Relaxed crystal structures

Pt3Cu (Cmmm), relaxed in MS2:
{"group": "Cmmm", "cell": {"a": 5.403, "b": 7.692, "c": 2.72}, "sites": [["Pt", "2a", 0, 0, 0], ["Pt", "4f", 0.25, 0.25, 0.5], ["Cu", "2b", 0.5, 0, 0]]}
